Relaxed structures from a DFT study of B on Al's site next to Mg on Al's site in AlN (P63mc)

They can include metastable forms and reference structures, such as a clean host or a free molecule. Learned potentials proposed many of the starting structures, and made any amorphous part.

A periodic cell (Al148BMgN150, net moment 1 μB), relaxed in r2SCAN:
300
Lattice="15.5355 0 0 -7.7677 13.4541 0 0 0 14.9367" pbc="T T T"
Al 12.406 1.723 0.02
Al -0.008 1.8 0.003
Al 3.095 1.799 0.002
Al 6.186 1.81 0.007
Al 9.273 1.801 0.019
Al -1.567 4.471 0
Al 1.543 4.49 0.001
Al 4.65 4.492 0.002
Al 7.764 4.481 0.002
Al 10.872 4.475 0.008
Al -3.106 7.174 0.003
Al 0.005 7.194 0
Al 3.097 7.178 0.003
Al 6.223 7.159 0.004
Al 9.326 7.17 0.001
Al 4.676 9.78 0.025
Al -4.654 9.864 0.001
Al -1.547 9.872 0.008
Al 1.603 9.92 0.02
Al -6.196 12.557 0.004
Al -3.106 12.561 0.003
Al -0.031 12.595 0.019
Al 6.296 12.587 0.025
B 2.639 12.827 0.178
N 2.903 12.674 1.616
N 0.005 1.819 1.898
N 3.1 1.799 1.9
N 6.196 1.804 1.904
N 9.286 1.825 1.904
N 12.419 1.787 1.903
N -1.563 4.486 1.899
N 1.545 4.489 1.9
N 4.652 4.487 1.9
N 7.761 4.487 1.9
N 10.869 4.485 1.904
N -3.11 7.177 1.901
N -0.007 7.182 1.899
N 3.087 7.158 1.898
N 6.223 7.156 1.899
N 9.322 7.174 1.9
N 4.651 9.739 1.862
N -4.659 9.865 1.9
N -1.558 9.87 1.904
N 1.554 9.877 1.903
N 7.767 9.866 1.895
N -6.194 12.558 1.899
N -3.113 12.561 1.9
N -0.045 12.571 1.904
N 6.319 12.629 1.862
Mg 4.615 11.686 2.389
Al 1.546 0.899 2.487
Al 4.647 0.9 2.494
Al 7.743 0.911 2.501
Al 10.845 0.924 2.457
Al 13.998 0.901 2.492
Al -0.004 3.596 2.493
Al 3.098 3.592 2.49
Al 6.204 3.597 2.494
Al 9.31 3.605 2.501
Al 12.423 3.586 2.49
Al -1.558 6.28 2.489
Al 1.543 6.277 2.493
Al 4.655 6.283 2.487
Al 7.768 6.278 2.494
Al 10.874 6.28 2.493
Al -3.11 8.968 2.493
Al -0.002 8.974 2.49
Al 3.111 8.952 2.492
Al 6.206 8.961 2.486
Al 9.317 8.971 2.488
Al -4.66 11.659 2.494
Al -1.575 11.661 2.501
Al 1.515 11.672 2.457
Al 7.77 11.671 2.486
N 1.549 0.9 4.389
N 4.655 0.899 4.394
N 7.757 0.902 4.394
N 10.861 0.885 4.357
N 13.98 0.904 4.392
N -0.005 3.592 4.393
N 3.101 3.591 4.391
N 6.209 3.591 4.394
N 9.317 3.59 4.397
N 12.422 3.586 4.389
N -1.556 6.279 4.391
N 1.546 6.28 4.393
N 4.655 6.281 4.389
N 7.767 6.277 4.393
N 10.874 6.278 4.393
N -3.107 8.97 4.393
N -0.002 8.975 4.389
N 3.099 8.966 4.392
N 6.212 8.968 4.39
N 9.321 8.969 4.389
N -4.66 11.66 4.393
N -1.558 11.662 4.397
N 1.557 11.677 4.357
N 7.767 11.661 4.39
N 4.637 11.673 4.462
Al -0.006 1.796 4.98
Al 3.1 1.796 4.98
Al 6.205 1.798 4.985
Al 9.317 1.792 4.975
Al 12.421 1.786 4.967
Al -1.559 4.484 4.982
Al 1.548 4.488 4.982
Al 4.654 4.489 4.98
Al 7.763 4.486 4.986
Al 10.873 4.485 4.984
Al -3.109 7.176 4.982
Al -0.003 7.18 4.982
Al 3.102 7.179 4.98
Al 6.21 7.179 4.976
Al 9.319 7.177 4.98
Al -4.663 9.867 4.98
Al -1.555 9.867 4.984
Al 1.556 9.876 4.967
Al 4.655 9.884 4.967
Al 7.763 9.869 4.972
Al -6.22 12.558 4.976
Al -3.111 12.559 4.986
Al -0.001 12.561 4.975
Al 3.11 12.555 4.996
Al 6.195 12.552 4.967
N -0.003 1.798 6.882
N 3.104 1.796 6.88
N 6.212 1.795 6.885
N 9.319 1.794 6.877
N 12.418 1.792 6.872
N -1.559 4.485 6.884
N 1.549 4.487 6.883
N 4.657 4.485 6.88
N 7.766 4.482 6.885
N 10.873 4.483 6.885
N -3.108 7.175 6.883
N -0.004 7.18 6.884
N 3.102 7.175 6.882
N 6.214 7.17 6.877
N 9.322 7.174 6.88
N -4.659 9.866 6.88
N -1.554 9.868 6.885
N 1.55 9.875 6.872
N 4.658 9.855 6.883
N 7.77 9.865 6.875
N -6.21 12.559 6.878
N -3.106 12.559 6.885
N -0.002 12.559 6.877
N 3.09 12.566 6.896
N 6.222 12.564 6.883
Al 4.661 11.659 7.438
Al 1.55 0.898 7.466
Al 4.656 0.899 7.471
Al 7.767 0.897 7.471
Al 10.869 0.9 7.475
Al 13.977 0.899 7.463
Al -0.004 3.589 7.47
Al 3.103 3.59 7.469
Al 6.21 3.59 7.471
Al 9.319 3.585 7.472
Al 12.425 3.582 7.471
Al -1.555 6.279 7.473
Al 1.55 6.28 7.47
Al 4.658 6.28 7.466
Al 7.767 6.278 7.467
Al 10.874 6.278 7.47
Al -3.107 8.97 7.47
Al 0.003 8.974 7.471
Al 3.103 8.972 7.463
Al 6.214 8.967 7.458
Al 9.321 8.969 7.465
Al -4.661 11.66 7.467
Al -1.553 11.663 7.472
Al 1.548 11.663 7.475
Al 7.77 11.661 7.458
N 1.551 0.898 9.366
N 4.658 0.899 9.371
N 7.768 0.896 9.378
N 10.872 0.896 9.375
N 13.975 0.903 9.369
N -0.004 3.59 9.372
N 3.103 3.589 9.37
N 6.211 3.588 9.371
N 9.321 3.58 9.376
N 12.426 3.579 9.377
N -1.553 6.278 9.375
N 1.549 6.28 9.372
N 4.658 6.279 9.366
N 7.771 6.274 9.368
N 10.877 6.274 9.371
N -3.103 8.969 9.371
N 0.006 8.975 9.377
N 3.097 8.972 9.369
N 6.221 8.962 9.359
N 9.327 8.965 9.365
N -4.655 11.659 9.368
N -1.548 11.664 9.376
N 1.552 11.662 9.375
N 4.666 11.656 9.352
N 7.777 11.657 9.359
Al 4.666 9.859 9.93
Al 7.773 9.863 9.946
Al 3.116 12.551 9.937
Al 6.223 12.556 9.93
Al -0.003 1.794 9.954
Al 3.103 1.796 9.957
Al 6.21 1.795 9.958
Al 9.323 1.788 9.97
Al 12.42 1.787 9.973
Al -1.558 4.482 9.963
Al 1.55 4.486 9.958
Al 4.656 4.487 9.957
Al 7.767 4.482 9.958
Al 10.874 4.481 9.961
Al -3.107 7.175 9.96
Al -0.001 7.18 9.963
Al 3.105 7.177 9.954
Al 6.216 7.171 9.95
Al 9.323 7.173 9.956
Al -4.658 9.865 9.956
Al -1.551 9.868 9.961
Al 1.555 9.877 9.973
Al -6.21 12.557 9.95
Al -3.105 12.559 9.958
Al 0.005 12.558 9.97
N 6.218 7.164 11.849
N 4.671 9.849 11.828
N 7.777 9.861 11.844
N 3.135 12.54 11.841
N -6.203 12.559 11.849
N 6.234 12.556 11.828
N -0.005 1.794 11.854
N 3.103 1.797 11.858
N 6.209 1.796 11.859
N 9.328 1.776 11.881
N 12.403 1.77 11.889
N -1.565 4.479 11.866
N 1.547 4.488 11.858
N 4.656 4.486 11.858
N 7.769 4.476 11.859
N 10.874 4.478 11.862
N -3.107 7.175 11.861
N -0.001 7.187 11.866
N 3.104 7.179 11.854
N 9.325 7.17 11.857
N -4.655 9.865 11.857
N -1.549 9.87 11.862
N 1.561 9.9 11.889
N -3.099 12.559 11.859
N 0.018 12.559 11.881
Al 1.55 0.896 12.445
Al 4.654 0.899 12.447
Al 13.982 0.888 12.438
Al -0.005 3.587 12.447
Al 3.101 3.591 12.447
Al 6.208 3.591 12.447
Al 9.323 3.58 12.445
Al 1.552 6.282 12.447
Al 4.659 6.281 12.445
Al 7.771 6.273 12.443
Al 10.877 6.274 12.448
Al -3.103 8.969 12.448
Al 3.115 8.973 12.438
Al 6.226 8.959 12.429
Al 9.327 8.966 12.444
Al 4.688 11.644 12.384
Al -4.655 11.659 12.443
Al -1.547 11.662 12.445
Al 7.782 11.655 12.429
Al 10.861 0.841 12.473
Al 7.756 0.903 12.453
Al 12.419 3.572 12.457
Al -1.554 6.278 12.45
Al 0.008 8.985 12.457
Al 1.595 11.699 12.473
N 1.545 0.897 14.346
N 4.649 0.9 14.347
N 13.973 0.897 14.33
N -0.009 3.59 14.344
N 3.098 3.592 14.347
N 6.205 3.596 14.347
N 9.324 3.571 14.346
N 1.547 6.284 14.344
N 4.656 6.285 14.346
N 7.777 6.267 14.342
N 10.88 6.267 14.349
N 6.241 8.943 14.323
N -3.095 8.97 14.349
N 3.102 8.976 14.33
N 9.333 8.962 14.344
N 4.904 11.519 14.266
N 7.804 11.649 14.323
N -4.647 11.657 14.342
N -1.538 11.665 14.346
N 10.793 0.7 14.423
N 7.736 0.914 14.353
N 12.403 3.536 14.358
N -1.553 6.277 14.35
N 0.032 9.017 14.358
N 1.683 11.829 14.423
Al 7.777 9.861 14.934

A periodic cell (Al148BMgN150, charge -1), relaxed in r2SCAN:
300
Lattice="15.5355 0 0 -7.7677 13.4541 0 0 0 14.9367" pbc="T T T"
Al 3.104 1.799 0.005
Al 6.213 1.795 0.004
Al 9.322 1.795 0.004
Al -1.552 4.495 0.028
Al 1.551 4.496 0.007
Al 4.657 4.487 0.003
Al 7.768 4.485 0.003
Al 10.878 4.487 -0.001
Al -3.096 7.172 0.012
Al 3.097 7.173 0.012
Al 6.212 7.174 0.005
Al 9.326 7.174 0.006
Al -4.656 9.864 0.002
Al -1.546 9.86 0.014
Al 1.546 9.861 0.012
Al 4.657 9.865 0.001
Al 7.769 9.866 0.003
Al -6.214 12.559 0.002
Al -3.106 12.556 0.005
Al 0 12.555 0.004
Al 3.105 12.556 0.004
Al 6.214 12.559 0.003
N -0.001 1.788 1.885
N 3.105 1.801 1.906
N 6.214 1.795 1.904
N 9.321 1.794 1.904
N 12.428 1.789 1.89
N -1.55 4.508 1.939
N 1.556 4.51 1.903
N 4.66 4.488 1.9
N 7.765 4.486 1.901
N 10.869 4.49 1.889
N -3.089 7.174 1.914
N 0.01 7.185 1.854
N 3.091 7.172 1.918
N 6.21 7.173 1.906
N 9.328 7.174 1.908
N -4.657 9.866 1.9
N -1.538 9.855 1.92
N 1.542 9.856 1.916
N 4.658 9.864 1.901
N 7.769 9.864 1.903
N -6.213 12.555 1.9
N -3.103 12.555 1.907
N 0 12.556 1.903
N 3.102 12.551 1.903
N 6.213 12.554 1.901
Al 1.549 0.899 2.495
Al 4.658 0.899 2.495
Al 7.768 0.897 2.494
Al 10.877 0.896 2.496
Al 13.982 0.902 2.492
Al 0.013 3.582 2.508
Al 3.098 3.602 2.499
Al 6.211 3.591 2.493
Al 9.324 3.592 2.495
Al 12.42 3.587 2.509
Al -1.502 6.322 2.546
Al 1.511 6.301 2.529
Al 4.648 6.28 2.497
Al 7.77 6.278 2.494
Al 10.894 6.275 2.497
Al 0.004 8.925 2.533
Al -3.104 8.968 2.501
Al 3.104 8.968 2.497
Al 6.213 8.969 2.492
Al 9.326 8.968 2.493
Al -4.66 11.659 2.493
Al -1.548 11.651 2.498
Al 1.549 11.65 2.497
Al 4.66 11.659 2.493
Al 7.768 11.661 2.493
N 1.565 0.875 4.391
N 4.659 0.897 4.394
N 7.763 0.891 4.393
N 10.861 0.871 4.393
N 13.981 0.892 4.39
N 0.107 3.519 4.351
N 12.335 3.54 4.359
N 3.106 3.62 4.396
N 6.206 3.593 4.393
N 9.299 3.592 4.393
N 4.624 6.289 4.396
N 7.769 6.283 4.395
N 10.923 6.285 4.397
N -1.357 6.527 4.429
N -3.117 8.993 4.392
N 3.112 8.973 4.391
N 6.214 8.968 4.391
N 9.323 8.968 4.392
N -1.54 11.632 4.396
N 1.539 11.625 4.396
N -4.659 11.658 4.392
N 4.659 11.655 4.392
N 7.768 11.655 4.393
N 1.382 6.383 4.451
N 0.018 8.809 4.459
Al 0.012 1.796 4.975
Al 3.096 1.81 4.975
Al 6.212 1.796 4.98
Al 9.322 1.794 4.978
Al 12.419 1.801 4.974
Mg -1.52 4.53 4.964
Al 1.512 4.516 4.977
Al 4.653 4.494 4.984
Al 7.761 4.487 4.983
Al 10.878 4.474 4.979
Al -3.032 7.206 4.983
B -0.038 7.203 4.992
Al 3.042 7.188 4.981
Al 6.201 7.176 4.979
Al 9.345 7.171 4.978
Al -1.535 9.817 4.982
Al 1.544 9.818 4.988
Al -4.661 9.869 4.984
Al 4.66 9.864 4.982
Al 7.768 9.862 4.981
Al -3.101 12.548 4.978
Al 0 12.547 4.982
Al 3.097 12.539 4.981
Al -6.211 12.552 4.982
Al 6.212 12.56 4.98
N -0.006 7.187 6.679
N 0.001 1.786 6.884
N 3.106 1.798 6.878
N 6.213 1.796 6.881
N 9.319 1.794 6.881
N 12.424 1.789 6.883
N 1.55 4.487 6.878
N 4.66 4.488 6.883
N 7.763 4.486 6.884
N 10.868 4.484 6.885
N -3.107 7.185 6.881
N 3.103 7.181 6.877
N 6.211 7.176 6.88
N 9.324 7.175 6.88
N -4.664 9.869 6.884
N -1.557 9.867 6.877
N 1.558 9.866 6.882
N 4.663 9.866 6.882
N 7.768 9.864 6.882
N -6.213 12.554 6.884
N -3.106 12.557 6.879
N -0.001 12.557 6.881
N 3.104 12.551 6.882
N 6.213 12.555 6.882
N -1.554 4.485 7.007
Al -1.535 6.282 7.419
Al 1.522 6.292 7.399
Al -0.001 8.946 7.408
Al 1.551 0.899 7.467
Al 4.657 0.899 7.465
Al 7.767 0.897 7.468
Al 10.876 0.896 7.466
Al 13.98 0.902 7.466
Al -0.01 3.589 7.472
Al 3.098 3.595 7.462
Al 6.211 3.59 7.471
Al 9.322 3.59 7.469
Al 12.435 3.593 7.473
Al 4.652 6.281 7.463
Al 7.768 6.28 7.466
Al 10.885 6.276 7.462
Al -3.108 8.97 7.467
Al 3.108 8.97 7.467
Al 6.214 8.969 7.47
Al 9.322 8.967 7.469
Al -4.66 11.661 7.471
Al -1.553 11.657 7.465
Al 1.551 11.656 7.467
Al 4.66 11.66 7.469
Al 7.767 11.66 7.469
N -1.541 6.306 9.347
N 1.537 6.29 9.326
N 0.001 8.959 9.329
N 1.556 0.894 9.371
N 4.66 0.897 9.368
N 7.765 0.897 9.37
N 10.871 0.893 9.371
N 13.981 0.896 9.372
N 0.014 3.577 9.38
N 3.108 3.591 9.366
N 6.212 3.588 9.372
N 9.316 3.588 9.372
N 12.412 3.58 9.384
N 4.657 6.28 9.365
N 7.766 6.281 9.369
N 10.877 6.28 9.368
N -3.111 8.975 9.366
N 3.109 8.972 9.365
N 6.214 8.969 9.371
N 9.321 8.97 9.371
N -4.66 11.661 9.372
N -1.553 11.66 9.366
N 1.55 11.659 9.368
N 4.659 11.659 9.371
N 7.768 11.659 9.371
Al -1.552 4.492 9.908
Al 1.55 4.493 9.94
Al -3.099 7.178 9.944
Al 3.095 7.174 9.937
Al -1.549 9.861 9.94
Al 1.548 9.861 9.94
Al 0.001 1.794 9.96
Al 3.105 1.798 9.955
Al 6.212 1.794 9.958
Al 9.321 1.794 9.957
Al 12.425 1.794 9.96
Al 4.657 4.487 9.955
Al 7.766 4.486 9.958
Al 10.873 4.485 9.96
Al -0.001 7.18 9.953
Al 6.211 7.175 9.958
Al 9.324 7.174 9.957
Al -4.66 9.867 9.959
Al 4.659 9.866 9.959
Al 7.768 9.866 9.959
Al -6.214 12.558 9.958
Al -3.106 12.557 9.958
Al -0.001 12.557 9.957
Al 3.104 12.555 9.958
Al 6.213 12.558 9.957
N -1.554 4.49 11.832
N 1.555 4.491 11.847
N -3.106 7.178 11.849
N 3.104 7.176 11.843
N -1.551 9.866 11.846
N 1.551 9.865 11.845
N 0 1.794 11.862
N 3.108 1.796 11.858
N 6.213 1.794 11.86
N 9.319 1.794 11.859
N 12.427 1.792 11.862
N 4.659 4.487 11.858
N 7.766 4.486 11.86
N 10.872 4.488 11.863
N 0.002 7.179 11.852
N 6.212 7.175 11.86
N 9.321 7.176 11.859
N -4.659 9.866 11.862
N 4.659 9.865 11.861
N 7.767 9.865 11.861
N -6.214 12.556 11.86
N -3.106 12.558 11.86
N -0.001 12.557 11.86
N 3.105 12.555 11.859
N 6.213 12.555 11.858
Al 1.554 0.899 12.448
Al 7.767 0.897 12.449
Al 10.874 0.897 12.449
Al 13.981 0.897 12.446
Al -0.005 3.597 12.437
Al 3.102 3.592 12.445
Al 6.212 3.59 12.448
Al 9.321 3.589 12.448
Al 12.436 3.594 12.44
Al -1.554 6.275 12.436
Al 1.554 6.28 12.44
Al 4.655 6.281 12.446
Al 7.768 6.28 12.45
Al 10.879 6.282 12.447
Al -3.102 8.967 12.446
Al 0 8.971 12.442
Al 3.102 8.967 12.444
Al 6.213 8.969 12.45
Al 9.322 8.968 12.45
Al -4.66 11.66 12.449
Al -1.553 11.656 12.448
Al 1.552 11.656 12.447
Al 4.659 11.66 12.449
Al 7.767 11.66 12.449
Al 4.659 0.898 12.45
N 1.556 0.897 14.346
N 10.873 0.895 14.348
N 13.982 0.894 14.342
N -0.003 3.596 14.346
N 3.103 3.591 14.347
N 6.212 3.589 14.348
N 9.32 3.588 14.347
N 12.436 3.593 14.347
N -1.553 6.277 14.335
N 1.557 6.281 14.332
N 4.656 6.282 14.349
N 10.88 6.284 14.348
N 0 8.974 14.336
N 3.102 8.967 14.35
N -4.659 11.66 14.35
N 1.552 11.655 14.35
N 4.659 11.659 14.349
N 7.768 11.66 14.349
N 4.659 0.897 14.352
N 7.767 0.896 14.35
N 7.768 6.281 14.351
N -3.101 8.969 14.351
N 6.213 8.969 14.35
N 9.323 8.969 14.35
N -1.553 11.655 14.352
Al -0.002 1.798 14.932
Al 12.43 1.796 14.935
Al 0.001 7.176 14.918
